Relaxed structures: Ag2Cu2TiS4

In Ag2Cu2TiS4, every Ag atom was replaced by Li or Au. Each began in the structure of Ag2Cu2TiS4, and the atoms and the lattice relaxed within its symmetry.

Ag2Cu2TiS4 (I-42m), relaxed in r2SCAN (our DFT code):
{"group": "I-42m", "cell": {"a": 5.528, "c": 11.688}, "sites": [["Ag", "4e", 0, 0, 0.2545], ["Cu", "4c", 0, 0.5, 0], ["S", "8i", 0.2453, 0.2453, 0.893], ["Ti", "2a", 0, 0, 0]]}

Ag2Cu2TiS4 (I-42m), relaxed in optB86b-vdW (VASP):
{"group": "I-42m", "cell": {"a": 5.512, "c": 11.647}, "sites": [["Ag", "4e", 0, 0, 0.2524], ["Cu", "4c", 0, 0.5, 0], ["S", "8i", 0.2471, 0.2471, 0.8919], ["Ti", "2a", 0, 0, 0]]}

Ag2Cu2TiS4 (I-42m), relaxed in HISS (our DFT code):
{"group": "I-42m", "cell": {"a": 5.59, "c": 11.678}, "sites": [["Ag", "4e", 0, 0, 0.2593], ["Cu", "4c", 0, 0.5, 0], ["S", "8i", 0.2385, 0.2385, 0.8931], ["Ti", "2a", 0, 0, 0]]}

Ag2Cu2TiS4 (I-42m), relaxed in BLYP (SIESTA):
{"group": "I-42m", "cell": {"a": 5.751, "c": 12.12}, "sites": [["Ag", "4e", 0, 0, 0.2549], ["Cu", "4c", 0, 0.5, 0], ["S", "8i", 0.2404, 0.2404, 0.8944], ["Ti", "2a", 0, 0, 0]]}

Li2Cu2TiS4 (I-42m), relaxed in PBEsol (our DFT code):
{"group": "I-42m", "cell": {"a": 5.439, "c": 11.224}, "sites": [["Cu", "4c", 0, 0.5, 0], ["Li", "4e", 0, 0, 0.2655], ["S", "8i", 0.2401, 0.2401, 0.8851], ["Ti", "2a", 0, 0, 0]]}

Li2Cu2TiS4 (I-42m), relaxed in optB86b-vdW (VASP):
{"group": "I-42m", "cell": {"a": 5.493, "c": 11.194}, "sites": [["Cu", "4c", 0, 0.5, 0], ["Li", "4e", 0, 0, 0.268], ["S", "8i", 0.238, 0.238, 0.8827], ["Ti", "2a", 0, 0, 0]]}

Li2Cu2TiS4 (I-42m), relaxed in HISS (our DFT code):
{"group": "I-42m", "cell": {"a": 5.548, "c": 11.151}, "sites": [["Cu", "4c", 0, 0.5, 0], ["Li", "4e", 0, 0, 0.2723], ["S", "8i", 0.232, 0.232, 0.8833], ["Ti", "2a", 0, 0, 0]]}

Li2Cu2TiS4 (I-42m), relaxed in HSE06 (VASP):
{"group": "I-42m", "cell": {"a": 5.54, "c": 11.172}, "sites": [["Cu", "4c", 0, 0.5, 0], ["Li", "4e", 0, 0, 0.2706], ["S", "8i", 0.2334, 0.2334, 0.883], ["Ti", "2a", 0, 0, 0]]}

Li2Cu2TiS4 (I-42m), relaxed in BLYP (SIESTA):
{"group": "I-42m", "cell": {"a": 5.703, "c": 11.497}, "sites": [["Cu", "4c", 0, 0.5, 0], ["Li", "4e", 0, 0, 0.2711], ["S", "8i", 0.2322, 0.2322, 0.8834], ["Ti", "2a", 0, 0, 0]]}

Au2Cu2TiS4 (I-42m), unstable to distortion according to a learned potential, relaxed in PBEsol (our DFT code):
{"group": "I-42m", "cell": {"a": 5.44, "c": 11.39}, "sites": [["Au", "4e", 0, 0, 0.2452], ["Cu", "4c", 0, 0.5, 0], ["S", "8i", 0.2475, 0.2475, 0.3906], ["Ti", "2a", 0, 0, 0]]}

Au2Cu2TiS4 (I-42m), unstable to distortion according to a learned potential, relaxed in HISS (our DFT code):
{"group": "I-42m", "cell": {"a": 5.561, "c": 11.44}, "sites": [["Au", "4e", 0, 0, 0.2478], ["Cu", "4c", 0, 0.5, 0], ["S", "8i", 0.2438, 0.2438, 0.8913], ["Ti", "2a", 0, 0, 0]]}

Au2Cu2TiS4 (I-42m), unstable to distortion according to a learned potential, relaxed in HSE06 (VASP):
{"group": "I-42m", "cell": {"a": 5.556, "c": 11.489}, "sites": [["Au", "4e", 0, 0, 0.246], ["Cu", "4c", 0, 0.5, 0], ["S", "8i", 0.2457, 0.2457, 0.8912], ["Ti", "2a", 0, 0, 0]]}

Au2Cu2TiS4 (I-42m), unstable to distortion according to a learned potential, relaxed in BLYP (SIESTA):
{"group": "I-42m", "cell": {"a": 5.738, "c": 12.088}, "sites": [["Au", "4e", 0, 0, 0.2403], ["Cu", "4c", 0, 0.5, 0], ["S", "8i", 0.2466, 0.2466, 0.8954], ["Ti", "2a", 0, 0, 0]]}

Au2Cu2TiS4 (I-42m), held on the lattice of Ag2Cu2TiS4, relaxed in r2SCAN (our DFT code):
{"group": "I-42m", "cell": {"a": 5.528, "c": 11.69}, "sites": [["Au", "4e", 0, 0, 0.2414], ["Cu", "4c", 0, 0.5, 0], ["S", "8i", 0.2499, 0.2499, 0.3927], ["Ti", "2a", 0, 0, 0]]}

Au2Cu2TiS4 (I-42m), held on the lattice of Ag2Cu2TiS4, relaxed in PBEsol (our DFT code):
{"group": "I-42m", "cell": {"a": 5.458, "c": 11.493}, "sites": [["Au", "4e", 0, 0, 0.2439], ["Cu", "4c", 0, 0.5, 0], ["S", "8i", 0.2479, 0.2479, 0.391], ["Ti", "2a", 0, 0, 0]]}

Au2Cu2TiS4 (I-42m), held on the lattice of Ag2Cu2TiS4, relaxed in HISS (our DFT code):
{"group": "I-42m", "cell": {"a": 5.59, "c": 11.677}, "sites": [["Au", "4e", 0, 0, 0.2437], ["Cu", "4c", 0, 0.5, 0], ["S", "8i", 0.243, 0.243, 0.8925], ["Ti", "2a", 0, 0, 0]]}

Au2Cu2TiS4 (I-42m), held on the lattice of Ag2Cu2TiS4, relaxed in HSE06 (VASP):
{"group": "I-42m", "cell": {"a": 5.582, "c": 11.69}, "sites": [["Au", "4e", 0, 0, 0.2424], ["Cu", "4c", 0, 0.5, 0], ["S", "8i", 0.245, 0.245, 0.8922], ["Ti", "2a", 0, 0, 0]]}

Au2Cu2TiS4 (I-42m), held on the lattice of Ag2Cu2TiS4, relaxed in BLYP (SIESTA):
{"group": "I-42m", "cell": {"a": 5.751, "c": 12.126}, "sites": [["Au", "4e", 0, 0, 0.2396], ["Cu", "4c", 0, 0.5, 0], ["S", "8i", 0.2463, 0.2463, 0.8957], ["Ti", "2a", 0, 0, 0]]}
